Relaxed crystal structures

CuCd(AsO4)(OH) (Pnma), relaxed in r2SCAN+U:
{"group": "Pnma", "cell": {"a": 7.424, "b": 5.89, "c": 9.034}, "sites": [["Cu", "4a", 0, 0, 0], ["Cd", "4c", 0.1246, 0.25, 0.3179], ["H", "4c", 0.2596, 0.25, 0.0271], ["As", "4c", 0.1287, 0.25, 0.6613], ["O", "4c", 0.137, 0.25, 0.0702], ["O", "4c", 0.315, 0.25, 0.5473], ["O", "4c", 0.4631, 0.25, 0.9661], ["O", "8d", 0.1228, 0.0107, 0.7649]]}
